Relaxed structures from a DFT study of these cases:
- the reaction Mg(C2H5)* + Cl* + C2H6(g) → Mg(C2H5)2* + HCl(g) at a top Mg atom (originally bonded to 5 Cl) on MgCl2(10-14)
- the reaction Mg(C2H5)2* → Mg vacancy + Mg(C2H5)2(g) at a top Mg atom (originally bonded to 5 Cl) on MgCl2(10-14)
- the reaction Mg* + 2 Cl* → Mg vacancy + MgCl2(g) at a top Mg atom (originally bonded to 5 Cl) on MgCl2(10-14)
- the reaction Mg* + 2 Cl* + 2 C2H6(g) → Mg vacancy + Mg(C2H5)2(g) + 2 HCl(g) at a top Mg atom (originally bonded to 5 Cl) on MgCl2(10-14)
- the etch reaction MgCl2(s) + 2 C2H6(g) → Mg(C2H5)2(g) + 2 HCl(g) of bulk MgCl2 (R-3m)
- a top Mg atom (originally bonded to 5 Cl) carrying 1 C2H5 (the surface has 1 Cl fewer) on MgCl2(10-14)
- a top Mg atom (originally bonded to 5 Cl) carrying 2 C2H5 (the surface has 2 Cl fewer) on MgCl2(10-14)

They can include metastable forms and reference structures, such as a clean host or a free molecule. Learned potentials proposed many of the starting structures, and made any amorphous part.

A slab (4 C, 46 Cl, 10 H and 24 Mg atoms), relaxed in r2SCAN+rVV10 with the first 18 atoms held:
84
Lattice="13.0282 0 0 -5.1109 11.9838 0 0 0 27.5" pbc="T T F"
Cl 9.892 1.832 6.002
Cl 6.869 3.83 6.003
Cl 3.846 5.826 6.003
Cl 0.823 7.823 6.002
Cl -2.2 9.82 6
Cl 7.805 11.818 6
Cl 5.068 1.102 6.438
Cl 2.045 3.099 6.439
Cl -0.978 5.096 6.438
Cl 9.027 7.093 6.437
Cl 6.004 9.091 6.437
Cl 2.981 11.088 6.437
Mg 7.574 1.609 6.532
Mg 4.551 3.606 6.533
Mg 1.528 5.603 6.533
Mg -1.496 7.6 6.531
Mg 8.51 9.597 6.531
Mg 5.486 11.595 6.531
Mg 4.96 0.939 8.923
Mg 1.936 2.931 8.928
Mg -1.084 4.928 8.931
Mg 8.916 6.924 8.915
Mg 5.892 8.925 8.904
Cl 8.358 9.385 8.947
Mg 2.872 10.928 8.913
Cl 2.513 0.513 8.983
Cl 7.433 1.393 8.965
Cl -0.511 2.513 9.003
Cl 4.413 3.387 8.962
Cl 9.497 4.503 9.028
Cl 1.393 5.383 8.957
Cl 6.457 6.5 8.969
Cl -1.636 7.381 8.952
Cl 3.435 8.501 8.964
Cl 0.421 10.496 8.959
Cl 5.336 11.381 8.958
Cl 4.903 0.821 11.446
Cl 8.85 6.9 11.4
Cl 0.909 7.924 11.425
Cl 5.812 8.845 11.414
Cl -2.131 9.931 11.427
Cl 2.791 10.817 11.441
Cl 7.887 11.96 11.44
Mg 2.44 0.407 11.508
Mg -0.562 2.438 11.542
Cl 1.894 2.836 11.455
Cl 6.976 3.986 11.542
Cl -1.104 4.861 11.452
Cl 3.949 5.942 11.469
Mg 6.422 6.427 11.484
Mg 3.367 8.383 11.471
Mg 0.329 10.373 11.459
Cl 10.02 1.991 11.578
Mg 9.465 4.462 11.572
H 7.663 1.983 13.713
Mg 0.761 7.677 13.846
Mg 3.851 5.725 13.895
Mg -2.273 9.699 13.855
Cl 0.223 10.188 13.935
H 5.842 10.249 13.903
H 4.507 11.245 13.858
Mg 7.628 11.675 13.85
Cl 2.328 0.202 13.967
Mg 10.094 1.362 14.003
Mg 7.008 3.968 14
Cl 9.339 4.611 13.968
Cl 6.273 6.408 13.983
Cl 3.242 8.254 13.965
Cl -0.608 2.226 14.056
C 5.506 11.203 14.331
Cl 1.533 5.472 14.397
Cl -1.543 7.48 14.398
Cl 8.457 9.478 14.438
Cl 4.708 3.56 14.532
C 8.089 1.781 14.721
H 2.29 11.718 14.962
H 8.167 2.692 15.335
C 7.268 0.71 15.433
H 6.191 0.905 15.459
C 5.311 10.999 15.848
H 4.602 10.198 16.082
H 6.255 10.741 16.338
H 4.942 11.901 16.349
H 7.604 0.606 16.467

A slab (4 C, 46 Cl, 10 H and 24 Mg atoms), relaxed in r2SCAN+rVV10 with the first 18 atoms held:
84
Lattice="13.0282 0 0 -5.1109 11.9838 0 0 0 27.5" pbc="T T F"
Cl 9.892 1.832 6.002
Cl 6.869 3.83 6.003
Cl 3.846 5.826 6.003
Cl 0.823 7.823 6.002
Cl -2.2 9.82 6
Cl 7.805 11.818 6
Cl 5.068 1.102 6.438
Cl 2.045 3.099 6.439
Cl -0.978 5.096 6.438
Cl 9.027 7.093 6.437
Cl 6.004 9.091 6.437
Cl 2.981 11.088 6.437
Mg 7.574 1.609 6.532
Mg 4.551 3.606 6.533
Mg 1.528 5.603 6.533
Mg -1.496 7.6 6.531
Mg 8.51 9.597 6.531
Mg 5.486 11.595 6.531
Mg 4.96 0.94 8.924
Mg 1.95 2.941 8.914
Mg -1.086 4.936 8.912
Cl 1.396 5.393 8.95
Mg 8.908 6.922 8.929
Mg 5.889 8.914 8.923
Mg 2.868 10.923 8.917
Cl 2.512 0.518 8.98
Cl 7.433 1.389 8.964
Cl -0.501 2.518 8.959
Cl 4.423 3.391 8.959
Cl 9.488 4.504 9.002
Cl 6.458 6.494 9.004
Cl -1.647 7.387 8.952
Cl 3.435 8.5 8.977
Cl 8.354 9.377 8.957
Cl 0.414 10.497 8.958
Cl 5.336 11.37 8.961
Cl 12.982 0.007 11.445
Cl 4.902 0.822 11.447
Cl 1.911 2.858 11.423
Cl -1.108 4.868 11.405
Cl 8.851 6.851 11.446
Cl 0.887 7.934 11.424
Cl -2.164 9.952 11.421
Cl 2.78 10.818 11.446
Mg 2.436 0.428 11.509
Cl 10.042 1.96 11.489
Mg -0.533 2.465 11.469
Mg 9.452 4.423 11.531
Cl 3.929 5.954 11.475
Mg 6.412 6.388 11.542
Mg 3.36 8.39 11.489
Cl 5.814 8.825 11.451
Mg 0.311 10.373 11.46
Cl 6.982 3.957 11.572
H 8.017 1.587 13.735
Mg 0.653 7.72 13.841
Mg -2.395 9.753 13.842
Mg 10.111 1.776 13.934
Cl 9.535 4.291 13.939
Mg 3.742 5.748 13.896
Cl 0.178 10.181 13.935
H 5.632 10.646 13.854
Mg 7.523 11.837 13.855
Cl 2.323 0.236 13.966
Cl -0.507 2.356 13.987
Cl 6.264 6.266 14.039
Cl 3.221 8.255 13.974
H 4.315 11.644 13.98
Mg 6.796 3.762 14.063
Cl 4.403 3.537 14.42
Cl 1.405 5.543 14.413
Cl -1.684 7.532 14.363
Cl 8.293 9.618 14.406
C 5.345 11.579 14.372
C 7.711 1.931 14.748
H 5.97 0.67 14.981
H 8.58 2.243 15.358
C 6.94 0.825 15.455
H 2.334 11.835 15.478
C 5.252 11.276 15.883
H 4.638 10.398 16.103
H 6.235 11.089 16.329
H 9.932 0.131 16.44
H 6.74 1.113 16.489

A slab (4 C, 46 Cl, 10 H and 24 Mg atoms), relaxed in r2SCAN+rVV10 with the first 18 atoms held:
84
Lattice="13.0282 0 0 -5.1109 11.9838 0 0 0 27.5" pbc="T T F"
Cl 9.892 1.832 6.002
Cl 6.869 3.83 6.003
Cl 3.846 5.826 6.003
Cl 0.823 7.823 6.002
Cl -2.2 9.82 6
Cl 7.805 11.818 6
Cl 5.068 1.102 6.438
Cl 2.045 3.099 6.439
Cl -0.978 5.096 6.438
Cl 9.027 7.093 6.437
Cl 6.004 9.091 6.437
Cl 2.981 11.088 6.437
Mg 7.574 1.609 6.532
Mg 4.551 3.606 6.533
Mg 1.528 5.603 6.533
Mg -1.496 7.6 6.531
Mg 8.51 9.597 6.531
Mg 5.486 11.595 6.531
Mg 4.955 0.935 8.911
Mg 1.931 2.932 8.923
Mg -1.089 4.93 8.928
Mg 8.918 6.927 8.926
Mg 5.897 8.925 8.922
Mg 2.875 10.923 8.911
Cl 2.505 0.507 8.974
Cl 7.429 1.385 8.958
Cl -0.518 2.514 9.002
Cl 4.41 3.385 8.955
Cl 9.492 4.515 8.985
Cl 1.385 5.388 8.956
Cl 6.466 6.509 8.988
Cl -1.638 7.389 8.956
Cl 3.442 8.5 8.972
Cl 8.365 9.382 8.959
Cl 0.423 10.493 8.966
Cl 5.343 11.377 8.96
Cl 4.9 0.832 11.425
Cl 1.9 2.847 11.425
Cl 6.965 3.96 11.43
Cl -1.145 4.863 11.449
Cl 0.906 7.946 11.45
Cl 5.825 8.836 11.443
Cl -2.121 9.956 11.441
Cl 2.808 10.82 11.436
Mg 2.435 0.43 11.492
Cl 9.972 1.988 11.473
Mg -0.577 2.436 11.543
Mg 9.439 4.419 11.522
Cl 3.93 5.95 11.462
Mg 6.41 6.405 11.516
Cl 8.86 6.841 11.451
Mg 3.381 8.387 11.482
Mg 0.346 10.388 11.471
Cl 7.89 11.959 11.497
H 5.79 11.373 13.656
H 7.622 0.538 13.753
Mg 6.856 3.558 13.836
Mg 9.456 1.705 13.887
Mg 3.824 5.737 13.892
Mg 0.751 7.734 13.872
Mg -2.302 9.75 13.855
Cl 2.403 0.256 13.994
H 6.198 1.378 13.96
Cl -0.54 2.307 13.963
Cl 9.298 4.226 14.024
Cl 6.296 6.225 13.97
Cl 3.274 8.265 13.97
Cl 0.253 10.234 13.963
Mg 7.769 11.902 13.952
C 7.245 1.425 14.292
Cl 8.376 9.602 14.328
Cl 1.493 5.541 14.43
Cl -1.583 7.542 14.406
Cl 4.512 3.524 14.467
C 5.267 11.836 14.531
H 4.441 11.118 14.618
C 7.264 1.123 15.805
C 6.073 11.703 15.842
H 12.061 0.393 15.925
H 6.819 0.154 16.054
H 6.411 10.689 16.079
H 8.278 1.116 16.224
H 6.712 1.882 16.368
H 10.571 0.052 16.681

A molecule (4 C, 10 H and 1 Mg atoms), relaxed in r2SCAN+rVV10:
15
pbc="F F F"
Mg 0.149 0.692 -0.249
C 2.148 0.462 0.369
C 2.467 -0.807 1.174
H 2.793 0.498 -0.518
H 2.438 1.343 0.954
H 2.246 -1.717 0.61
H 1.885 -0.864 2.098
H 3.522 -0.87 1.467
C -1.858 0.884 -0.853
C -2.723 -0.382 -0.746
H -2.323 1.688 -0.269
H -1.879 1.249 -1.888
H -2.778 -0.756 0.279
H -3.756 -0.219 -1.074
H -2.329 -1.2 -1.356
